Relaxed structures from a DFT study of the Y adatom on Al-terminated D019 Al3Y(10-11)

They can include metastable forms and reference structures, such as a clean host or a free molecule. Learned potentials proposed many of the starting structures, and made any amorphous part.

A slab (Al54Y19), relaxed in r2SCAN with the first 30 atoms held:
73
Lattice="9.4488 -7.1158 0 9.4488 7.1158 0 0 0 25" pbc="T T F"
Al 1.781 -0.346 6.5
Al 4.518 -0.346 6.5
Al 8.08 -0.345 6.5
Al 10.818 -0.346 6.5
Al 14.379 -0.346 6.5
Al 17.117 -0.346 6.5
Y 9.449 -5.206 7.591
Y 6.299 1.909 7.591
Y 12.598 1.91 7.591
Al 3.15 1.727 7.744
Al 9.449 1.727 7.744
Al 15.748 1.727 7.744
Al 3.15 -2.163 8.022
Al 9.449 -2.163 8.022
Al 15.748 -2.163 8.022
Y 6.299 -2.345 8.175
Y 12.598 -2.345 8.175
Y 9.449 4.77 8.175
Al 1.781 -0.09 9.266
Al 4.518 -0.09 9.266
Al 8.08 -0.09 9.266
Al 10.818 -0.09 9.266
Al 14.379 -0.09 9.266
Al 17.117 -0.09 9.266
Al 7.668 -4.528 10.003
Al 11.23 -4.528 10.003
Al 4.518 2.588 10.003
Al 8.08 2.588 10.003
Al 10.818 2.588 10.003
Al 14.379 2.588 10.003
Y 3.141 -2.277 11.09
Y 9.457 -2.279 11.099
Y 15.736 -2.253 11.133
Al 6.29 -2.383 11.2
Al 9.447 4.742 11.243
Al 12.611 -2.385 11.277
Al 9.455 0.766 11.53
Al 15.745 0.79 11.53
Y 6.299 0.654 11.59
Al 3.141 0.763 11.554
Y 9.44 -6.434 11.668
Y 12.604 0.664 11.666
Al 8.096 2.911 12.748
Al 7.64 -4.181 12.754
Al 11.256 -4.201 12.806
Al 4.514 2.892 12.766
Al 10.807 2.915 12.775
Al 14.375 2.935 12.767
Al 7.687 -1.482 13.447
Al 4.897 -1.482 13.452
Al 11.194 -1.456 13.503
Al 8.072 5.647 13.507
Al 10.847 5.648 13.462
Al 13.989 -1.474 13.64
Al 6.29 0.561 14.519
Y 15.76 0.847 14.541
Y 9.38 0.83 14.601
Y 3.175 0.798 14.659
Al 9.434 -6.524 14.825
Al 12.598 0.593 14.819
Y 9.413 -3.483 15.102
Y 6.324 3.528 15.108
Y 12.607 3.67 15.121
Al 9.445 3.855 15.134
Al 6.296 -3.255 15.155
Al 12.57 -3.264 15.15
Al 4.931 -1.193 16.233
Al 7.718 -1.185 16.22
Al 11.071 -1.221 16.166
Al 7.939 5.902 16.197
Al 10.801 5.871 16.167
Y 14.069 -1.15 16.762
Al 6.311 0.961 17.038

A slab (Al54Y19), relaxed in r2SCAN with the first 30 atoms held:
73
Lattice="9.4488 -7.1158 0 9.4488 7.1158 0 0 0 25" pbc="T T F"
Al 1.781 -0.346 6.5
Al 4.518 -0.346 6.5
Al 8.08 -0.345 6.5
Al 10.818 -0.346 6.5
Al 14.379 -0.346 6.5
Al 17.117 -0.346 6.5
Y 9.449 -5.206 7.591
Y 6.299 1.909 7.591
Y 12.598 1.91 7.591
Al 3.15 1.727 7.744
Al 9.449 1.727 7.744
Al 15.748 1.727 7.744
Al 3.15 -2.163 8.022
Al 9.449 -2.163 8.022
Al 15.748 -2.163 8.022
Y 6.299 -2.345 8.175
Y 12.598 -2.345 8.175
Y 9.449 4.77 8.175
Al 1.781 -0.09 9.266
Al 4.518 -0.09 9.266
Al 8.08 -0.09 9.266
Al 10.818 -0.09 9.266
Al 14.379 -0.09 9.266
Al 17.117 -0.09 9.266
Al 7.668 -4.528 10.003
Al 11.23 -4.528 10.003
Al 4.518 2.588 10.003
Al 8.08 2.588 10.003
Al 10.818 2.588 10.003
Al 14.379 2.588 10.003
Y 3.153 -2.265 11.091
Y 9.444 -2.28 11.092
Y 15.745 -2.259 11.133
Al 6.283 -2.369 11.241
Al 12.597 -2.391 11.234
Al 9.467 4.746 11.24
Al 9.45 0.771 11.52
Al 15.747 0.785 11.512
Y 12.598 0.644 11.626
Al 3.149 0.774 11.556
Y 9.45 -6.43 11.674
Y 6.301 0.683 11.668
Al 7.627 -4.189 12.742
Al 11.256 -4.187 12.799
Al 4.499 2.919 12.764
Al 8.133 2.931 12.759
Al 10.838 2.923 12.761
Al 14.364 2.911 12.763
Al 4.901 -1.478 13.487
Al 7.684 -1.466 13.469
Al 11.182 -1.488 13.475
Al 8.101 5.647 13.504
Al 10.875 5.632 13.475
Al 13.978 -1.493 13.599
Y 15.77 0.825 14.529
Al 12.591 0.541 14.621
Y 3.161 0.813 14.623
Y 9.457 0.844 14.569
Al 9.445 -6.55 14.814
Al 6.328 0.577 14.83
Y 9.422 -3.527 15.09
Al 6.318 -3.27 15.146
Y 6.32 3.6 15.076
Al 12.574 -3.248 15.188
Y 12.602 3.584 15.178
Al 9.454 3.854 15.187
Al 7.8 -1.237 16.144
Al 4.904 -1.239 16.165
Al 10.997 -1.207 16.226
Al 7.954 5.898 16.208
Al 10.848 5.887 16.168
Y 14 -1.097 16.851
Al 11.902 1.118 17.032

A slab (Al54Y19), relaxed in r2SCAN with the first 30 atoms held:
73
Lattice="9.4488 -7.1158 0 9.4488 7.1158 0 0 0 25" pbc="T T F"
Al 1.781 -0.346 6.5
Al 4.518 -0.346 6.5
Al 8.08 -0.345 6.5
Al 10.818 -0.346 6.5
Al 14.379 -0.346 6.5
Al 17.117 -0.346 6.5
Y 9.449 -5.206 7.591
Y 6.299 1.909 7.591
Y 12.598 1.91 7.591
Al 3.15 1.727 7.744
Al 9.449 1.727 7.744
Al 15.748 1.727 7.744
Al 3.15 -2.163 8.022
Al 9.449 -2.163 8.022
Al 15.748 -2.163 8.022
Y 6.299 -2.345 8.175
Y 12.598 -2.345 8.175
Y 9.449 4.77 8.175
Al 1.781 -0.09 9.266
Al 4.518 -0.09 9.266
Al 8.08 -0.09 9.266
Al 10.818 -0.09 9.266
Al 14.379 -0.09 9.266
Al 17.117 -0.09 9.266
Al 7.668 -4.528 10.003
Al 11.23 -4.528 10.003
Al 4.518 2.588 10.003
Al 8.08 2.588 10.003
Al 10.818 2.588 10.003
Al 14.379 2.588 10.003
Y 3.153 -2.271 11.113
Y 9.446 -2.271 11.113
Y 15.748 -2.263 11.106
Al 6.299 -2.384 11.212
Al 12.589 -2.371 11.238
Al 9.458 4.745 11.238
Al 3.14 0.768 11.549
Al 9.459 0.768 11.549
Al 15.748 0.788 11.547
Y 6.299 0.666 11.625
Y 9.442 -6.428 11.657
Y 12.606 0.688 11.657
Al 4.481 2.914 12.739
Al 8.118 2.914 12.739
Al 7.647 -4.17 12.781
Al 11.246 -4.192 12.782
Al 10.801 2.924 12.782
Al 14.4 2.945 12.78
Al 4.927 -1.463 13.492
Al 7.671 -1.463 13.492
Al 11.21 -1.441 13.478
Al 13.97 -1.438 13.474
Al 8.078 5.678 13.474
Al 10.837 5.675 13.478
Al 6.299 0.639 14.631
Y 3.185 0.819 14.647
Y 9.413 0.818 14.647
Y 15.748 0.836 14.586
Al 9.442 -6.459 14.832
Al 12.605 0.656 14.832
Y 6.3 3.688 14.975
Y 9.452 -3.421 15.108
Y 12.595 3.694 15.108
Al 6.299 -3.251 15.167
Al 12.63 -3.283 15.185
Al 9.418 3.833 15.185
Al 14.049 -1.211 16.136
Al 7.999 5.905 16.136
Al 11.235 -1.221 16.153
Al 10.814 5.894 16.153
Al 4.92 -1.165 16.25
Al 7.676 -1.164 16.251
Y 6.297 1.187 17.414

A slab (Al54Y19), relaxed in r2SCAN with the first 30 atoms held:
73
Lattice="9.4488 -7.1158 0 9.4488 7.1158 0 0 0 25" pbc="T T F"
Al 1.781 -0.346 6.5
Al 4.518 -0.346 6.5
Al 8.08 -0.345 6.5
Al 10.818 -0.346 6.5
Al 14.379 -0.346 6.5
Al 17.117 -0.346 6.5
Y 9.449 -5.206 7.591
Y 6.299 1.909 7.591
Y 12.598 1.91 7.591
Al 3.15 1.727 7.744
Al 9.449 1.727 7.744
Al 15.748 1.727 7.744
Al 3.15 -2.163 8.022
Al 9.449 -2.163 8.022
Al 15.748 -2.163 8.022
Y 6.299 -2.345 8.175
Y 12.598 -2.345 8.175
Y 9.449 4.77 8.175
Al 1.781 -0.09 9.266
Al 4.518 -0.09 9.266
Al 8.08 -0.09 9.266
Al 10.818 -0.09 9.266
Al 14.379 -0.09 9.266
Al 17.117 -0.09 9.266
Al 7.668 -4.528 10.003
Al 11.23 -4.528 10.003
Al 4.518 2.588 10.003
Al 8.08 2.588 10.003
Al 10.818 2.588 10.003
Al 14.379 2.588 10.003
Y 3.145 -2.271 11.117
Y 9.457 -2.266 11.116
Y 15.755 -2.26 11.129
Al 6.299 -2.382 11.226
Al 12.616 -2.372 11.233
Al 9.44 4.721 11.236
Al 3.153 0.778 11.476
Al 15.743 0.764 11.548
Al 9.437 0.779 11.551
Y 9.457 -6.455 11.655
Y 6.293 0.667 11.657
Y 12.587 0.667 11.7
Al 7.631 -4.23 12.736
Al 11.268 -4.199 12.727
Al 4.528 2.941 12.776
Al 8.081 2.922 12.789
Al 10.771 2.92 12.767
Al 14.412 2.9 12.752
Al 4.941 -1.503 13.477
Al 7.662 -1.462 13.461
Al 11.228 -1.495 13.518
Al 13.983 -1.492 13.515
Al 8.107 5.647 13.522
Al 10.824 5.617 13.511
Y 3.183 0.775 14.444
Y 9.439 0.789 14.606
Y 15.756 0.77 14.639
Al 9.531 -6.451 14.788
Al 6.286 0.62 14.84
Al 12.564 0.548 14.891
Y 9.395 -3.446 14.981
Y 12.619 3.566 15.065
Al 12.567 -3.409 15.203
Al 6.27 -3.295 15.152
Y 6.337 3.692 15.164
Al 9.514 3.829 15.18
Al 4.785 -1.224 16.143
Al 7.677 -1.244 16.141
Al 11.124 -1.355 16.217
Al 13.935 -1.296 16.202
Al 1.616 -1.189 16.221
Al 8.203 5.918 16.227
Y 11.012 -5.43 17.184

A slab (Al54Y19), relaxed in r2SCAN with the first 30 atoms held:
73
Lattice="9.4488 -7.1158 0 9.4488 7.1158 0 0 0 25" pbc="T T F"
Al 1.781 -0.346 6.5
Al 4.518 -0.346 6.5
Al 8.08 -0.345 6.5
Al 10.818 -0.346 6.5
Al 14.379 -0.346 6.5
Al 17.117 -0.346 6.5
Y 9.449 -5.206 7.591
Y 6.299 1.909 7.591
Y 12.598 1.91 7.591
Al 3.15 1.727 7.744
Al 9.449 1.727 7.744
Al 15.748 1.727 7.744
Al 3.15 -2.163 8.022
Al 9.449 -2.163 8.022
Al 15.748 -2.163 8.022
Y 6.299 -2.345 8.175
Y 12.598 -2.345 8.175
Y 9.449 4.77 8.175
Al 1.781 -0.09 9.266
Al 4.518 -0.09 9.266
Al 8.08 -0.09 9.266
Al 10.818 -0.09 9.266
Al 14.379 -0.09 9.266
Al 17.117 -0.09 9.266
Al 7.668 -4.528 10.003
Al 11.23 -4.528 10.003
Al 4.518 2.588 10.003
Al 8.08 2.588 10.003
Al 10.818 2.588 10.003
Al 14.379 2.588 10.003
Y 3.15 -2.268 11.126
Y 9.442 -2.263 11.096
Y 15.755 -2.263 11.096
Al 6.303 -2.386 11.244
Al 12.598 -2.363 11.213
Al 9.445 4.73 11.244
Al 3.15 0.763 11.514
Al 9.447 0.777 11.547
Al 15.749 0.777 11.547
Y 9.443 -6.45 11.671
Y 6.304 0.666 11.671
Y 12.598 0.679 11.691
Al 11.224 -4.194 12.695
Al 4.524 2.922 12.695
Al 7.656 -4.207 12.775
Al 8.091 2.909 12.775
Al 10.785 2.923 12.775
Al 14.412 2.923 12.775
Al 4.938 -1.476 13.512
Al 7.69 -1.478 13.484
Al 11.195 -1.435 13.457
Al 14.002 -1.434 13.457
Al 8.058 5.637 13.484
Al 10.81 5.64 13.512
Y 3.149 0.818 14.568
Y 9.463 0.779 14.616
Y 15.734 0.779 14.616
Al 12.598 -3.285 14.79
Al 9.444 -6.505 14.868
Al 6.303 0.61 14.868
Al 12.598 0.554 14.903
Y 9.491 -3.48 15.104
Y 6.256 3.636 15.104
Y 12.598 3.625 15.107
Al 6.306 -3.298 15.159
Al 9.442 3.818 15.159
Al 4.868 -1.229 16.18
Al 7.708 -1.245 16.152
Al 8.04 5.87 16.152
Al 10.88 5.887 16.18
Al 11.222 -1.353 16.286
Al 13.974 -1.353 16.286
Y 12.599 -3.768 17.498

A slab (Al54Y19), relaxed in r2SCAN with the first 30 atoms held:
73
Lattice="9.4488 -7.1158 0 9.4488 7.1158 0 0 0 25" pbc="T T F"
Al 1.781 -0.346 6.5
Al 4.518 -0.346 6.5
Al 8.08 -0.345 6.5
Al 10.818 -0.346 6.5
Al 14.379 -0.346 6.5
Al 17.117 -0.346 6.5
Y 9.449 -5.206 7.591
Y 6.299 1.909 7.591
Y 12.598 1.91 7.591
Al 3.15 1.727 7.744
Al 9.449 1.727 7.744
Al 15.748 1.727 7.744
Al 3.15 -2.163 8.022
Al 9.449 -2.163 8.022
Al 15.748 -2.163 8.022
Y 6.299 -2.345 8.175
Y 12.598 -2.345 8.175
Y 9.449 4.77 8.175
Al 1.781 -0.09 9.266
Al 4.518 -0.09 9.266
Al 8.08 -0.09 9.266
Al 10.818 -0.09 9.266
Al 14.379 -0.09 9.266
Al 17.117 -0.09 9.266
Al 7.668 -4.528 10.003
Al 11.23 -4.528 10.003
Al 4.518 2.588 10.003
Al 8.08 2.588 10.003
Al 10.818 2.588 10.003
Al 14.379 2.588 10.003
Y 3.161 -2.272 11.097
Y 9.452 -2.268 11.101
Y 15.724 -2.266 11.124
Al 9.455 4.73 11.195
Al 6.303 -2.376 11.25
Al 12.591 -2.389 11.277
Al 3.15 0.765 11.55
Al 9.452 0.776 11.539
Al 15.743 0.778 11.514
Y 9.447 -6.463 11.603
Y 6.301 0.679 11.666
Y 12.594 0.658 11.661
Al 8.113 2.924 12.749
Al 7.666 -4.205 12.754
Al 11.227 -4.214 12.809
Al 4.478 2.903 12.768
Al 10.829 2.925 12.784
Al 14.388 2.918 12.766
Al 8.072 5.62 13.449
Al 10.856 5.62 13.447
Al 4.926 -1.466 13.485
Al 7.707 -1.476 13.481
Al 11.178 -1.479 13.523
Al 13.963 -1.464 13.619
Al 9.445 -6.567 14.541
Y 15.798 0.829 14.55
Y 9.422 0.836 14.566
Y 3.126 0.785 14.657
Al 6.317 0.585 14.824
Al 12.589 0.611 14.792
Al 6.309 -3.272 15.147
Y 6.316 3.602 15.057
Y 12.609 3.673 15.135
Al 9.453 3.847 15.134
Y 9.428 -3.584 15.174
Al 12.584 -3.265 15.168
Al 7.787 -1.232 16.147
Al 4.937 -1.245 16.176
Al 11.04 -1.215 16.182
Al 7.965 5.894 16.236
Al 10.773 5.905 16.25
Y 14.036 -1.106 16.746
Al 9.372 -6.198 17.068
